Relaxed point defects in In4Se3S (P63mc)

Each is one defect in a periodic cell, named by the atoms that it adds and removes. Nearby atoms may have rearranged, and its site needn't be the most stable one. Unless it was free, the lattice is the bulk crystal's, which may come from another functional.

P in place of one S atom (In72PS17Se54, charge -1), relaxed in r2SCAN+rVV10:
144
Lattice="11.9438 0 0 5.9719 10.3436 0 0 0 33.4579" pbc="T T T"
In 0.008 0.004 0.03
In 2.006 3.459 0.023
In 9.957 3.455 0.03
In 3.984 0.011 2.738
In 7.973 0.007 2.738
In 5.983 3.451 2.713
In 3.988 6.908 2.711
In 7.974 6.905 2.714
In 11.953 6.894 2.739
In 11.951 0.123 2.829
In 10.061 3.395 2.829
In 13.858 3.406 2.821
S 4.02 2.304 3.834
S 7.942 2.3 3.832
S 5.978 5.752 3.818
S 9.948 5.777 3.83
S 13.959 5.781 3.833
S 7.986 9.178 3.83
S 11.948 9.197 3.835
S 15.915 9.179 3.832
P 11.966 2.314 4.083
Se 3.978 0.002 6.928
Se 1.996 3.449 6.918
Se 5.972 3.449 6.924
Se 9.936 3.452 6.93
Se 3.981 6.894 6.922
Se 7.959 6.892 6.92
Se 11.945 6.893 6.927
Se 5.969 10.325 6.93
Se 13.933 10.341 6.928
In 3.981 2.302 8.206
In 7.954 2.296 8.21
In 11.939 2.295 8.179
In 5.969 5.745 8.205
In 9.948 5.748 8.205
In 13.938 5.741 8.205
In 7.962 9.186 8.206
In 11.94 9.191 8.203
In 15.919 9.186 8.21
In 3.986 2.297 10.991
In 7.96 2.299 10.993
In 11.947 2.3 10.97
In 5.976 5.748 10.991
In 9.952 5.75 10.989
In 13.935 5.752 10.99
In 7.966 9.194 10.99
In 11.945 9.195 10.988
In 15.923 9.193 10.993
Se 0.003 0.007 12.282
Se 3.986 0 12.293
Se 7.963 0.002 12.293
Se 1.992 3.45 12.282
Se 9.961 3.449 12.281
Se 5.974 3.453 12.295
Se 3.988 6.896 12.294
Se 7.966 6.9 12.295
Se 11.944 6.9 12.291
Se 1.987 1.144 15.395
Se 5.966 1.144 15.395
Se 9.948 1.144 15.396
Se 3.976 4.592 15.397
Se 7.958 4.593 15.396
Se 11.938 4.593 15.396
Se 5.968 8.04 15.395
Se 9.948 8.04 15.395
Se 13.929 8.04 15.396
In 5.967 3.441 16.685
In 9.947 3.442 16.686
In 13.928 3.442 16.685
In 7.957 6.891 16.685
In 11.938 6.891 16.686
In 15.92 6.891 16.685
In 9.947 10.337 16.685
In 13.928 10.338 16.685
In 17.91 10.338 16.685
In 5.968 3.444 19.476
In 9.949 3.444 19.476
In 13.93 3.444 19.476
In 7.957 6.891 19.475
In 11.94 6.891 19.476
In 15.921 6.891 19.475
In 9.948 10.34 19.475
In 13.931 10.34 19.475
In 17.912 10.34 19.475
S 1.987 1.147 20.581
S 5.968 1.146 20.58
S 9.95 1.146 20.581
S 3.978 4.594 20.582
S 7.959 4.594 20.581
S 11.94 4.593 20.582
S 5.968 8.042 20.581
S 9.95 8.042 20.579
S 13.931 8.042 20.58
Se 0.001 0.003 23.655
Se 3.983 0 23.656
Se 7.961 -0.001 23.655
Se 1.989 3.447 23.654
Se 9.956 3.447 23.655
Se 5.972 3.451 23.654
Se 3.983 6.894 23.654
Se 7.96 6.894 23.655
Se 11.945 6.896 23.655
In 9.954 8.045 24.949
In 13.938 8.045 24.95
In 9.954 1.15 24.951
In 1.993 1.151 24.952
In 5.974 1.153 24.95
In 3.981 4.597 24.951
In 7.966 4.597 24.951
In 11.946 4.599 24.952
In 5.973 8.049 24.951
In 1.983 1.145 27.736
In 5.966 1.143 27.734
In 9.95 1.146 27.735
In 3.974 4.592 27.736
In 7.959 4.592 27.735
In 11.937 4.59 27.736
In 5.967 8.043 27.735
In 9.949 8.042 27.733
In 13.927 8.041 27.734
Se 5.965 3.44 29.017
Se 9.946 3.441 29.022
Se 13.926 3.441 29.021
Se 7.957 6.89 29.017
Se 11.936 6.889 29.018
Se 15.916 6.891 29.017
Se 9.945 10.338 29.018
Se 13.928 10.339 29.017
Se 17.908 10.338 29.022
Se 3.979 2.312 32.113
Se 7.985 2.309 32.113
Se 9.965 5.733 32.116
Se 13.943 5.74 32.113
Se 5.983 5.755 32.092
Se 7.957 9.214 32.114
Se 11.95 9.199 32.114
Se 15.944 9.215 32.114
Se 11.952 2.306 32.163
In 3.983 0.012 33.404
In 7.975 0.011 33.405
In 5.984 3.454 33.387
In 3.99 6.908 33.386
In 7.977 6.907 33.388
In 11.953 6.894 33.404

P in place of one S atom (In72PS17Se54, charge +1), relaxed in r2SCAN+rVV10:
144
Lattice="11.9438 0 0 5.9719 10.3436 0 0 0 33.4579" pbc="T T T"
In 2.02 3.469 0.014
In 9.945 3.47 0.017
In 5.985 10.324 0.013
In 3.992 0.003 2.743
In 7.967 0.003 2.744
In 5.983 3.467 2.715
In 3.999 6.9 2.716
In 7.964 6.896 2.719
In 11.952 6.908 2.745
In 11.955 0.052 2.836
In 10 3.433 2.842
In 13.912 3.433 2.839
S 4.03 2.302 3.832
S 7.934 2.301 3.832
S 5.979 5.753 3.834
S 9.947 5.784 3.836
S 13.96 5.784 3.831
S 7.99 9.169 3.833
S 11.951 9.202 3.849
S 15.916 9.172 3.832
P 11.957 2.307 3.954
Se 11.94 0.01 6.91
Se 5.968 3.449 6.905
Se 9.956 3.442 6.915
Se 13.922 3.441 6.911
Se 3.981 6.893 6.903
Se 7.955 6.892 6.897
Se 11.939 6.893 6.9
Se 9.947 10.341 6.902
Se 13.932 10.342 6.905
In 3.98 2.293 8.189
In 7.954 2.294 8.192
In 11.938 2.296 8.214
In 5.97 5.745 8.195
In 13.93 5.748 8.188
In 9.945 5.75 8.19
In 7.96 9.186 8.188
In 11.938 9.19 8.189
In 15.92 9.189 8.189
In 3.978 2.301 10.98
In 7.966 2.301 10.982
In 11.944 2.299 10.998
In 5.974 5.747 10.981
In 9.953 5.749 10.979
In 13.934 5.746 10.98
In 7.963 9.195 10.979
In 11.943 9.192 10.977
In 15.928 9.197 10.98
Se 3.985 0.003 12.264
Se 7.964 0.001 12.262
Se 5.974 3.447 12.265
Se 1.995 3.452 12.273
Se 9.954 3.455 12.273
Se 3.983 6.899 12.264
Se 7.965 6.899 12.268
Se 11.947 6.897 12.267
Se 5.976 10.341 12.272
Se 1.986 1.145 15.388
Se 5.966 1.144 15.385
Se 9.947 1.144 15.388
Se 3.976 4.594 15.387
Se 7.956 4.593 15.387
Se 11.938 4.594 15.387
Se 5.967 8.04 15.388
Se 9.948 8.041 15.385
Se 13.928 8.041 15.387
In 5.965 3.441 16.678
In 9.947 3.443 16.68
In 13.928 3.443 16.68
In 7.957 6.891 16.68
In 11.937 6.891 16.68
In 15.918 6.891 16.68
In 9.948 10.337 16.68
In 13.927 10.338 16.68
In 17.91 10.338 16.681
In 1.988 3.444 19.473
In 5.968 3.445 19.472
In 9.949 3.443 19.473
In 3.979 6.891 19.474
In 7.958 6.892 19.473
In 11.941 6.892 19.474
In 5.969 10.34 19.474
In 9.949 10.34 19.473
In 13.931 10.341 19.474
S 1.988 1.146 20.583
S 5.969 1.147 20.581
S 9.951 1.145 20.583
S 3.979 4.593 20.583
S 7.96 4.593 20.582
S 11.941 4.593 20.581
S 5.969 8.042 20.583
S 9.95 8.041 20.58
S 13.933 8.042 20.582
Se -0.001 -0.001 23.674
Se 3.981 0 23.671
Se 7.962 -0.001 23.672
Se 1.991 3.448 23.677
Se 5.971 3.449 23.68
Se 9.952 3.448 23.675
Se 3.981 6.896 23.68
Se 7.96 6.895 23.677
Se 11.943 6.897 23.671
In 1.992 1.148 24.956
In 5.973 1.147 24.957
In 9.953 1.149 24.957
In 3.981 4.598 24.963
In 7.964 4.598 24.962
In 11.944 4.6 24.956
In 5.973 8.047 24.963
In 9.954 8.046 24.957
In 13.933 8.047 24.958
In 1.986 1.144 27.743
In 5.968 1.142 27.745
In 9.951 1.145 27.745
In 11.938 4.593 27.744
In 9.95 8.041 27.744
In 13.927 8.042 27.746
In 3.976 4.591 27.753
In 7.962 4.591 27.752
In 5.968 8.043 27.752
Se 11.938 -0.001 29.042
Se 5.967 3.436 29.04
Se 9.953 3.438 29.042
Se 13.923 3.438 29.039
Se 7.96 6.89 29.039
Se 11.937 6.887 29.039
Se 15.915 6.891 29.039
Se 9.945 10.338 29.038
Se 13.931 10.339 29.038
Se 3.977 2.313 32.135
Se 7.989 2.312 32.133
Se 9.966 5.74 32.134
Se 13.943 5.742 32.135
Se 5.983 5.757 32.087
Se 7.963 9.213 32.129
Se 11.955 9.203 32.106
Se 15.945 9.216 32.13
Se 11.953 2.305 32.224
In 3.998 0.003 33.406
In 7.968 0.005 33.407
In 5.985 3.467 33.387
In 4.002 6.905 33.389
In 7.966 6.902 33.393
In 11.954 6.913 33.409

P in place of one S atom (In72PS17Se54, atomic moments summing to 0.6 μB), relaxed in r2SCAN+rVV10:
144
Lattice="11.9438 0 0 5.9719 10.3436 0 0 0 33.4579" pbc="T T T"
In 2.018 3.458 0.016
In 9.951 3.46 0.019
In 5.986 10.326 0.013
In 3.995 0.001 2.74
In 5.986 3.459 2.712
In 4 6.892 2.712
In 7.965 6.89 2.716
In 11.955 6.9 2.742
In 13.941 10.341 2.74
In 11.956 0.031 2.828
In 1.982 3.434 2.831
In 9.99 3.433 2.835
S 4.038 2.294 3.84
S 7.93 2.292 3.839
S 5.979 5.746 3.835
S 9.947 5.786 3.84
S 13.962 5.785 3.839
S 7.999 9.159 3.837
S 11.952 9.195 3.847
S 15.911 9.161 3.835
P 11.959 2.301 3.932
Se 1.988 3.444 6.917
Se 5.97 3.449 6.909
Se 9.95 3.445 6.92
Se 3.981 6.891 6.909
Se 7.957 6.89 6.905
Se 11.943 6.895 6.906
Se 5.971 10.339 6.919
Se 9.951 10.339 6.907
Se 13.932 10.338 6.909
In 3.984 2.291 8.194
In 7.952 2.29 8.196
In 11.94 2.293 8.206
In 5.969 5.744 8.2
In 13.931 5.749 8.195
In 9.95 5.751 8.195
In 7.965 9.183 8.196
In 11.94 9.19 8.196
In 15.918 9.186 8.197
In 3.98 2.301 10.981
In 7.968 2.302 10.982
In 11.945 2.298 10.989
In 5.975 5.746 10.984
In 9.954 5.744 10.981
In 13.936 5.743 10.982
In 7.962 9.194 10.983
In 11.946 9.194 10.981
In 15.93 9.195 10.984
Se 0.004 0.002 12.28
Se 3.984 0.003 12.271
Se 7.967 0.004 12.271
Se 1.992 3.449 12.279
Se 5.976 3.447 12.273
Se 9.958 3.45 12.28
Se 3.984 6.898 12.274
Se 7.968 6.898 12.276
Se 11.947 6.895 12.272
Se 1.985 1.143 15.388
Se 5.966 1.143 15.389
Se 9.948 1.143 15.388
Se 3.976 4.591 15.389
Se 7.957 4.592 15.389
Se 11.938 4.591 15.388
Se 5.966 8.039 15.388
Se 9.948 8.039 15.388
Se 13.929 8.039 15.389
In 5.966 3.441 16.68
In 9.947 3.441 16.68
In 13.927 3.441 16.679
In 7.956 6.89 16.68
In 11.937 6.889 16.68
In 15.919 6.889 16.68
In 9.947 10.336 16.68
In 13.929 10.337 16.68
In 17.909 10.337 16.68
In 1.988 3.444 19.471
In 5.968 3.443 19.471
In 9.949 3.444 19.471
In 3.978 6.891 19.471
In 7.959 6.891 19.471
In 11.94 6.891 19.472
In 5.968 10.339 19.471
In 9.95 10.34 19.47
In 13.931 10.339 19.471
S 1.988 1.145 20.578
S 5.969 1.146 20.579
S 9.95 1.146 20.578
S 3.978 4.593 20.58
S 7.959 4.593 20.579
S 11.941 4.593 20.579
S 5.969 8.041 20.579
S 9.95 8.042 20.578
S 13.932 8.041 20.579
Se 0.001 -0.001 23.662
Se 1.991 3.448 23.663
Se 9.953 3.447 23.663
Se 5.972 3.45 23.664
Se 3.983 6.893 23.663
Se 7.959 6.894 23.663
Se 11.945 6.896 23.661
Se 9.954 10.342 23.663
Se 13.933 10.342 23.663
In 9.954 8.044 24.95
In 9.954 1.149 24.95
In 1.993 1.15 24.95
In 5.973 1.151 24.951
In 3.982 4.597 24.954
In 7.965 4.598 24.953
In 11.945 4.6 24.951
In 5.972 8.046 24.953
In 13.937 8.044 24.951
In 1.985 1.143 27.735
In 5.967 1.14 27.736
In 9.95 1.144 27.736
In 3.974 4.59 27.74
In 7.961 4.59 27.739
In 11.938 4.591 27.735
In 5.968 8.043 27.739
In 9.95 8.042 27.734
In 13.926 8.041 27.735
Se 5.966 3.436 29.025
Se 9.95 3.438 29.03
Se 13.923 3.438 29.028
Se 7.96 6.89 29.025
Se 11.936 6.886 29.027
Se 15.915 6.891 29.025
Se 9.944 10.338 29.027
Se 13.93 10.338 29.027
Se 17.909 10.341 29.03
Se 3.979 2.306 32.13
Se 7.992 2.304 32.128
Se 9.968 5.732 32.13
Se 13.942 5.733 32.129
Se 5.983 5.752 32.088
Se 7.963 9.207 32.126
Se 11.955 9.196 32.107
Se 15.948 9.21 32.125
Se 11.954 2.299 32.207
In 3.996 0 33.408
In 7.971 0 33.408
In 5.988 3.458 33.388
In 3.998 6.899 33.388
In 7.969 6.896 33.392
In 11.954 6.903 33.409

One interstitial H atom (HIn72S18Se54, charge +1), loosely relaxed in r2SCAN+rVV10:
145
Lattice="11.9438 0 0 5.9719 10.3436 0 0 0 33.4579" pbc="T T T"
In 3.978 0.004 2.748
In 7.965 0.005 2.743
In 2.182 3.564 2.691
In 9.738 3.576 2.655
In 11.942 6.899 2.749
In 5.97 10.102 2.652
In 5.968 3.45 2.761
In 7.962 6.9 2.763
In 15.922 6.898 2.76
S 11.917 2.287 3.549
S 11.944 9.199 3.849
S 3.991 2.297 3.896
S 7.949 2.302 3.886
S 5.969 5.749 3.865
S 9.947 5.757 3.89
S 13.935 5.763 3.896
S 7.964 9.191 3.889
S 15.919 9.188 3.886
H 11.883 2.266 4.911
Se 11.938 0.028 6.942
Se 5.968 3.447 6.928
Se 9.974 3.43 6.942
Se 13.909 3.433 6.941
Se 7.957 6.893 6.926
Se 11.939 6.892 6.919
Se 15.922 6.894 6.927
Se 9.948 10.34 6.919
Se 13.928 10.339 6.917
In 3.977 2.29 8.221
In 7.955 2.287 8.221
In 5.967 5.743 8.226
In 9.95 5.747 8.221
In 13.926 5.747 8.221
In 7.961 9.191 8.22
In 11.936 9.189 8.216
In 15.913 9.193 8.221
In 11.942 2.297 8.307
In 3.978 2.301 11.007
In 7.966 2.301 11.007
In 5.972 5.748 11.008
In 9.953 5.745 11.007
In 13.934 5.745 11.007
In 7.961 9.198 11.007
In 11.944 9.196 11.001
In 15.927 9.198 11.007
In 11.944 2.3 11.081
Se 3.984 0.003 12.288
Se 7.964 0.003 12.289
Se 5.974 3.449 12.288
Se 2.007 3.459 12.316
Se 9.94 3.46 12.316
Se 7.966 6.9 12.289
Se 11.946 6.899 12.287
Se 15.926 6.9 12.288
Se 5.975 10.329 12.315
Se 1.98 1.138 15.396
Se 5.961 1.14 15.394
Se 9.942 1.139 15.396
Se 3.972 4.588 15.397
Se 7.951 4.588 15.398
Se 11.933 4.587 15.396
Se 5.961 8.033 15.397
Se 9.942 8.034 15.394
Se 13.924 8.034 15.395
In 5.96 3.436 16.69
In 9.941 3.437 16.688
In 13.924 3.437 16.688
In 7.952 6.885 16.69
In 11.932 6.886 16.688
In 15.913 6.885 16.69
In 9.943 10.332 16.687
In 13.922 10.332 16.687
In 17.904 10.332 16.688
In 5.961 3.437 19.481
In 9.943 3.438 19.479
In 13.924 3.437 19.479
In 7.952 6.886 19.48
In 11.933 6.886 19.479
In 15.914 6.886 19.48
In 9.943 10.333 19.478
In 13.923 10.334 19.479
In 17.905 10.334 19.479
S 1.982 1.14 20.586
S 5.962 1.14 20.587
S 9.943 1.14 20.585
S 3.971 4.588 20.587
S 7.953 4.588 20.587
S 11.934 4.588 20.585
S 5.962 8.036 20.587
S 9.944 8.036 20.587
S 13.924 8.036 20.587
Se -0.002 -0.001 23.662
Se 5.97 3.447 23.662
Se 9.952 3.446 23.663
Se 13.931 3.446 23.663
Se 3.98 6.894 23.662
Se 7.959 6.894 23.664
Se 11.941 6.894 23.662
Se 9.95 10.341 23.663
Se 13.931 10.342 23.663
In 1.99 1.149 24.945
In 5.97 1.15 24.944
In 9.953 1.149 24.944
In 3.98 4.596 24.944
In 7.962 4.596 24.944
In 11.943 4.598 24.945
In 5.97 8.046 24.944
In 9.952 8.044 24.945
In 13.934 8.044 24.944
In 1.983 1.143 27.73
In 5.963 1.144 27.728
In 9.943 1.143 27.729
In 3.971 4.59 27.728
In 7.953 4.59 27.729
In 11.935 4.592 27.729
In 5.962 8.039 27.729
In 9.943 8.039 27.729
In 13.926 8.039 27.728
Se 5.96 3.441 29.028
Se 9.943 3.44 29.03
Se 13.922 3.44 29.03
Se 7.95 6.887 29.027
Se 11.933 6.889 29.029
Se 15.914 6.887 29.027
Se 9.943 10.336 29.029
Se 13.922 10.335 29.028
Se 17.904 10.337 29.03
Se 3.99 2.293 32.112
Se 7.939 2.293 32.097
Se 11.942 2.303 32.143
Se 5.969 5.748 32.143
Se 9.947 5.777 32.1
Se 13.931 5.763 32.113
Se 7.981 9.182 32.099
Se 11.943 9.199 32.146
Se 15.906 9.182 32.096
In 9.919 3.473 33.334
In 5.972 10.311 33.332
In 3.974 0.006 33.415
In 7.971 0.009 33.409
In 5.969 3.445 33.419
In 2.012 3.465 33.363
In 7.962 6.902 33.421
In 11.941 6.894 33.415
In 15.92 6.901 33.419

One interstitial H atom (HIn72S18Se54, charge -1), relaxed in r2SCAN+rVV10:
145
Lattice="11.9438 0 0 5.9719 10.3436 0 0 0 33.4579" pbc="T T T"
H 5.967 8.094 2.038
In 4.002 0.023 2.747
In 7.967 0.025 2.744
In 5.987 3.467 2.746
In 4.127 6.994 2.732
In 7.851 6.976 2.734
In 5.977 10.091 2.671
In 10.024 3.467 2.774
In 13.908 3.464 2.773
In 11.962 6.881 2.775
S 11.967 2.238 3.825
S 3.994 2.321 3.843
S 7.987 2.327 3.836
S 9.951 5.773 3.848
S 13.968 5.765 3.845
S 11.956 9.21 3.845
S 5.982 5.701 3.926
S 8.046 9.234 3.916
S 15.856 9.24 3.928
Se 3.984 0.002 6.935
Se 7.954 0.003 6.938
Se 1.99 3.444 6.92
Se 5.97 3.441 6.935
Se 9.951 3.446 6.92
Se 3.98 6.894 6.928
Se 7.958 6.896 6.929
Se 11.941 6.898 6.923
Se 5.97 10.338 6.922
In 3.974 2.298 8.213
In 7.963 2.301 8.214
In 11.941 2.293 8.196
In 5.968 5.742 8.205
In 9.951 5.743 8.199
In 13.928 5.741 8.199
In 7.959 9.194 8.205
In 11.939 9.189 8.215
In 15.922 9.193 8.204
In 3.983 2.3 10.996
In 7.965 2.301 10.997
In 11.945 2.302 10.984
In 5.972 5.748 10.99
In 9.956 5.747 10.986
In 13.933 5.745 10.986
In 7.963 9.194 10.99
In 11.945 9.196 10.997
In 15.926 9.195 10.989
Se 0.004 0.006 12.287
Se 3.982 0.002 12.294
Se 7.968 0.002 12.295
Se 1.992 3.451 12.292
Se 5.976 3.454 12.294
Se 9.959 3.452 12.292
Se 7.968 6.896 12.289
Se 11.947 6.896 12.291
Se 15.925 6.897 12.288
Se 1.984 1.143 15.397
Se 5.964 1.143 15.397
Se 9.947 1.143 15.397
Se 3.975 4.59 15.398
Se 7.956 4.591 15.397
Se 11.937 4.591 15.398
Se 5.965 8.038 15.396
Se 9.947 8.038 15.396
Se 13.928 8.038 15.398
In 5.965 3.44 16.687
In 9.946 3.44 16.687
In 13.926 3.44 16.687
In 7.955 6.889 16.686
In 11.936 6.888 16.687
In 15.918 6.888 16.687
In 9.945 10.335 16.686
In 13.927 10.337 16.687
In 17.909 10.336 16.687
In 5.966 3.443 19.478
In 9.948 3.444 19.477
In 13.93 3.443 19.477
In 7.957 6.891 19.476
In 11.939 6.891 19.477
In 15.92 6.891 19.477
In 9.948 10.339 19.476
In 13.929 10.339 19.477
In 17.91 10.34 19.477
S 1.986 1.145 20.582
S 5.968 1.145 20.582
S 9.948 1.146 20.582
S 3.977 4.594 20.583
S 7.957 4.593 20.582
S 11.94 4.593 20.582
S 5.968 8.042 20.582
S 9.948 8.041 20.581
S 13.93 8.041 20.583
Se 0 -0.001 23.657
Se 3.981 0.001 23.656
Se 7.963 0.001 23.657
Se 1.992 3.448 23.658
Se 5.971 3.447 23.655
Se 9.954 3.45 23.659
Se 7.963 6.897 23.656
Se 11.943 6.895 23.659
Se 15.924 6.897 23.654
In 1.992 1.15 24.952
In 5.973 1.15 24.953
In 9.955 1.151 24.953
In 3.984 4.601 24.951
In 7.962 4.6 24.952
In 11.947 4.598 24.955
In 5.973 8.045 24.952
In 9.954 8.048 24.953
In 13.936 8.047 24.953
In 1.985 1.145 27.736
In 5.965 1.147 27.737
In 9.947 1.146 27.737
In 3.978 4.595 27.734
In 7.956 4.595 27.735
In 11.938 4.595 27.739
In 5.965 8.042 27.736
In 9.945 8.042 27.737
In 13.93 8.044 27.737
Se 1.987 3.443 29.016
Se 5.966 3.444 29.022
Se 9.943 3.443 29.019
Se 7.952 6.891 29.021
Se 11.937 6.895 29.018
Se 15.918 6.891 29.021
Se 9.946 10.339 29.022
Se 13.926 10.341 29.022
Se 17.908 10.339 29.022
Se 3.995 2.335 32.132
Se 7.984 2.339 32.136
Se 11.962 2.386 32.061
Se 5.98 5.793 32.142
Se 9.984 5.78 32.093
Se 13.921 5.772 32.097
Se 7.968 9.224 32.134
Se 11.957 9.229 32.132
Se 15.94 9.227 32.124
In 3.986 0.031 33.417
In 7.985 0.034 33.416
In 11.951 0.113 33.394
In 5.988 3.493 33.419
In 9.988 3.5 33.428
In 13.938 3.493 33.43
In 8.002 6.917 33.433
In 11.955 6.921 33.432
In 15.905 6.925 33.431

One interstitial H atom (HIn72S18Se54, atomic moments summing to 0.6 μB), relaxed in r2SCAN+rVV10:
145
Lattice="11.9438 0 0 5.9719 10.3436 0 0 0 33.4579" pbc="T T T"
H 5.957 8.167 1.687
In 5.983 10.181 2.71
In 4.005 0.027 2.764
In 7.968 0.028 2.76
In 2.002 3.458 2.754
In 5.986 3.464 2.758
In 9.98 3.461 2.751
In 11.962 6.916 2.761
In 4.076 6.966 2.757
In 7.905 6.953 2.757
S 11.962 2.244 3.782
S 9.961 5.768 3.831
S 13.963 5.766 3.828
S 3.998 2.321 3.866
S 7.979 2.324 3.859
S 5.985 5.74 3.894
S 8.012 9.219 3.895
S 11.959 9.218 3.866
S 15.899 9.226 3.905
Se 3.98 -0.001 6.929
Se 5.968 3.444 6.932
Se 9.953 3.447 6.917
Se 13.927 3.447 6.915
Se 7.957 6.895 6.926
Se 11.941 6.892 6.916
Se 15.922 6.893 6.928
Se 5.969 10.338 6.926
Se 13.927 10.342 6.933
In 3.971 2.297 8.211
In 7.962 2.298 8.213
In 11.939 2.295 8.207
In 5.967 5.743 8.215
In 9.95 5.743 8.206
In 13.926 5.741 8.208
In 7.959 9.192 8.214
In 11.937 9.186 8.214
In 15.92 9.191 8.214
In 3.981 2.302 10.996
In 7.963 2.298 10.997
In 11.941 2.301 10.993
In 5.97 5.749 10.998
In 9.954 5.744 10.992
In 13.933 5.744 10.993
In 7.959 9.193 10.997
In 11.944 9.195 10.997
In 15.926 9.194 10.998
Se 3.98 0.003 12.285
Se 7.966 0.002 12.289
Se 11.945 0.006 12.288
Se 1.99 3.448 12.288
Se 9.954 3.45 12.289
Se 5.975 3.451 12.288
Se 7.967 6.894 12.288
Se 11.946 6.897 12.286
Se 15.923 6.897 12.289
Se 1.984 1.141 15.397
Se 5.964 1.141 15.397
Se 9.946 1.141 15.397
Se 3.974 4.589 15.398
Se 7.955 4.589 15.397
Se 11.936 4.589 15.398
Se 5.965 8.037 15.397
Se 9.946 8.036 15.396
Se 13.927 8.037 15.397
In 5.964 3.439 16.688
In 9.945 3.439 16.688
In 13.926 3.438 16.688
In 7.955 6.887 16.687
In 11.936 6.887 16.687
In 15.917 6.887 16.687
In 9.945 10.334 16.687
In 13.927 10.335 16.687
In 17.908 10.335 16.687
In 5.964 3.44 19.478
In 9.946 3.441 19.478
In 13.928 3.44 19.478
In 7.955 6.888 19.477
In 11.937 6.888 19.478
In 15.918 6.888 19.478
In 9.946 10.336 19.477
In 13.927 10.336 19.478
In 17.908 10.336 19.478
S 1.984 1.142 20.586
S 5.966 1.142 20.586
S 9.947 1.143 20.586
S 3.975 4.591 20.586
S 7.955 4.59 20.586
S 11.938 4.59 20.586
S 5.966 8.038 20.586
S 9.946 8.038 20.585
S 13.928 8.038 20.586
Se 0 -0.001 23.665
Se 3.98 -0.001 23.669
Se 7.962 -0.001 23.667
Se 1.991 3.447 23.665
Se 5.971 3.447 23.666
Se 9.953 3.447 23.666
Se 3.981 6.895 23.666
Se 7.962 6.895 23.665
Se 11.943 6.896 23.666
In 5.973 1.15 24.954
In 1.99 1.15 24.954
In 9.954 1.15 24.953
In 3.981 4.598 24.953
In 7.963 4.598 24.953
In 11.945 4.598 24.953
In 5.973 8.046 24.952
In 9.954 8.044 24.955
In 13.935 8.045 24.954
In 1.986 1.148 27.738
In 5.966 1.147 27.738
In 9.947 1.148 27.737
In 3.976 4.592 27.737
In 7.958 4.593 27.737
In 11.938 4.595 27.738
In 5.966 8.041 27.736
In 9.949 8.039 27.739
In 13.929 8.041 27.738
Se 5.965 3.444 29.029
Se 9.948 3.444 29.03
Se 13.926 3.445 29.03
Se 7.954 6.891 29.029
Se 11.938 6.89 29.032
Se 15.919 6.89 29.028
Se 9.946 10.338 29.028
Se 13.927 10.339 29.028
Se 17.909 10.339 29.027
Se 4.005 2.33 32.126
Se 7.978 2.335 32.124
Se 11.962 2.369 32.113
Se 5.99 5.776 32.14
Se 9.976 5.791 32.13
Se 13.949 5.787 32.14
Se 7.989 9.226 32.14
Se 11.961 9.238 32.129
Se 15.93 9.231 32.132
In 4.008 0.042 33.433
In 7.971 0.047 33.429
In 11.959 0.053 33.365
In 2.019 3.489 33.425
In 5.991 3.473 33.428
In 9.965 3.495 33.422
In 4.018 6.944 33.422
In 7.97 6.934 33.422
In 11.962 6.943 33.43
